Relaxed surfaces of Ni2TaAl (Fm-3m)

Miller indices refer to the conventional cell with roughly a = 5.9 Å. A slab's termination, or an adsorbate's site, needn't be the most stable one. Unless it was free, the lattice is the bulk crystal's, which may come from another functional.

A (110) slab (4 Al, 8 Ni and 4 Ta atoms), relaxed in RPBE:
16
Lattice="4.2623 0 0 0 6.0278 0 0 0 21.2935" pbc="T T F"
Ta 0 0 7.418
Al 0 3.014 7.439
Ni 2.131 1.463 7.601
Ni 2.131 4.565 7.601
Ni 0 1.433 9.468
Ni 0 4.595 9.468
Al 2.131 0 9.645
Ta 2.131 3.014 9.59
Al 0 3.014 11.649
Ta 0 0 11.704
Ni 2.131 1.581 11.825
Ni 2.131 4.447 11.825
Ni 0 1.551 13.692
Ni 0 4.477 13.692
Al 2.131 0 13.854
Ta 2.131 3.014 13.876

A (110) slab with Cl added as an adsorbate (8 Al, 1 Cl, 16 Ni and 8 Ta atoms), relaxed in RPBE with the first 16 atoms held:
33
Lattice="4.2623 6.0278 0 -4.2623 6.0278 0 0 0 21.2935" pbc="T T F"
Ta 0 0 6.168
Al 0 3.014 6.189
Ta 0 6.028 6.168
Al 0 9.042 6.189
Ni -2.131 4.565 6.351
Ni 2.131 4.565 6.351
Ni -2.131 7.49 6.351
Ni 2.131 7.49 6.351
Ni 0 1.433 8.218
Ni 0 4.595 8.218
Ni 0 7.46 8.218
Ni 0 10.623 8.218
Ta -2.131 3.014 8.34
Ta 2.131 3.014 8.34
Al -2.131 6.028 8.395
Al 2.131 6.028 8.395
Al 0.027 3.014 10.4
Al -0.027 9.042 10.4
Ta 0 0 10.457
Ni -2.131 4.436 10.527
Ta 0 6.028 10.457
Ni 2.131 7.619 10.527
Ni 2.131 4.467 10.582
Ni -2.131 7.589 10.582
Ni 0.026 1.561 12.415
Ni 0.026 4.467 12.415
Ni -0.026 7.589 12.415
Ni -0.026 10.494 12.415
Ta -2.131 3.014 12.584
Al -2.131 5.99 12.568
Al 2.131 6.066 12.568
Ta 2.131 3.014 12.887
Cl 2.131 3.014 15.199

A (110) slab with Cl added as an adsorbate (8 Al, 1 Cl, 16 Ni and 8 Ta atoms), relaxed in RPBE with the first 16 atoms held:
33
Lattice="4.2623 6.0278 0 -4.2623 6.0278 0 0 0 21.2935" pbc="T T F"
Ta 0 0 6.168
Al 0 3.014 6.189
Ta 0 6.028 6.168
Al 0 9.042 6.189
Ni -2.131 4.565 6.351
Ni 2.131 4.565 6.351
Ni -2.131 7.49 6.351
Ni 2.131 7.49 6.351
Ni 0 1.433 8.218
Ni 0 4.595 8.218
Ni 0 7.46 8.218
Ni 0 10.623 8.218
Ta -2.131 3.014 8.34
Ta 2.131 3.014 8.34
Al -2.131 6.028 8.395
Al 2.131 6.028 8.395
Al 0 3.014 10.446
Ta 0 6.055 10.437
Al 0 9.042 10.39
Ta 0 12.029 10.437
Ni -2.124 4.408 10.602
Ni 2.124 4.408 10.602
Ni -2.139 7.648 10.604
Ni 2.139 7.648 10.604
Ni 0 7.655 12.449
Ni 0 10.43 12.449
Ni 0 1.329 12.454
Ni 0 4.701 12.452
Al -2.131 6.028 12.568
Al 2.131 6.028 12.568
Ta -2.1 3.015 12.684
Ta 2.1 3.015 12.684
Cl 0 3.01 14.361

A (110) slab with OH added as an adsorbate (8 Al, 1 H, 16 Ni, 1 O and 8 Ta atoms), relaxed in RPBE with the first 16 atoms held:
34
Lattice="4.2623 6.0278 0 -4.2623 6.0278 0 0 0 21.2935" pbc="T T F"
Ta 0 0 6.168
Al 0 3.014 6.189
Ta 0 6.028 6.168
Al 0 9.042 6.189
Ni -2.131 4.565 6.351
Ni 2.131 4.565 6.351
Ni -2.131 7.49 6.351
Ni 2.131 7.49 6.351
Ni 0 1.433 8.218
Ni 0 4.595 8.218
Ni 0 7.46 8.218
Ni 0 10.623 8.218
Ta -2.131 3.014 8.34
Ta 2.131 3.014 8.34
Al -2.131 6.028 8.395
Al 2.131 6.028 8.395
Al 0.034 3.012 10.399
Al -0.028 9.043 10.4
Ta 0 -0.001 10.459
Ni -2.125 4.435 10.518
Ta 0.004 6.028 10.458
Ni 2.133 7.624 10.519
Ni 2.132 4.471 10.57
Ni -2.128 7.577 10.56
Ni 0.026 1.561 12.417
Ni 0.03 4.461 12.416
Ni -0.022 7.591 12.414
Ni -0.02 10.499 12.417
Ta -2.128 3.015 12.575
Al -2.126 5.988 12.562
Al 2.133 6.07 12.563
Ta 2.133 3.016 12.939
O 2.103 3.02 14.845
H 1.431 3.19 15.518

A (110) slab with OH added as an adsorbate (8 Al, 1 H, 16 Ni, 1 O and 8 Ta atoms), relaxed in RPBE with the first 16 atoms held:
34
Lattice="4.2623 6.0278 0 -4.2623 6.0278 0 0 0 21.2935" pbc="T T F"
Ta 0 0 6.168
Al 0 3.014 6.189
Ta 0 6.028 6.168
Al 0 9.042 6.189
Ni -2.131 4.565 6.351
Ni 2.131 4.565 6.351
Ni -2.131 7.49 6.351
Ni 2.131 7.49 6.351
Ni 0 1.433 8.218
Ni 0 4.595 8.218
Ni 0 7.46 8.218
Ni 0 10.623 8.218
Ta -2.131 3.014 8.34
Ta 2.131 3.014 8.34
Al -2.131 6.028 8.395
Al 2.131 6.028 8.395
Al -0.019 2.993 10.384
Al 0.015 9.026 10.381
Ni 2.127 4.463 10.5
Ta -4.253 6.031 10.465
Ta -0.012 6.028 10.469
Ni -2.13 7.584 10.521
Ni 2.124 7.601 10.554
Ni -2.137 4.45 10.715
Ni 0.081 4.433 12.347
Ni 0.04 7.602 12.448
Ni -0.118 10.458 12.35
Ni -0.035 1.551 12.454
Al 2.125 6.026 12.591
Ta -2.14 8.987 12.576
Al -2.115 6.041 12.718
Ta -2.135 3.054 12.78
O -2.179 4.616 14.209
H -3.011 4.682 14.717
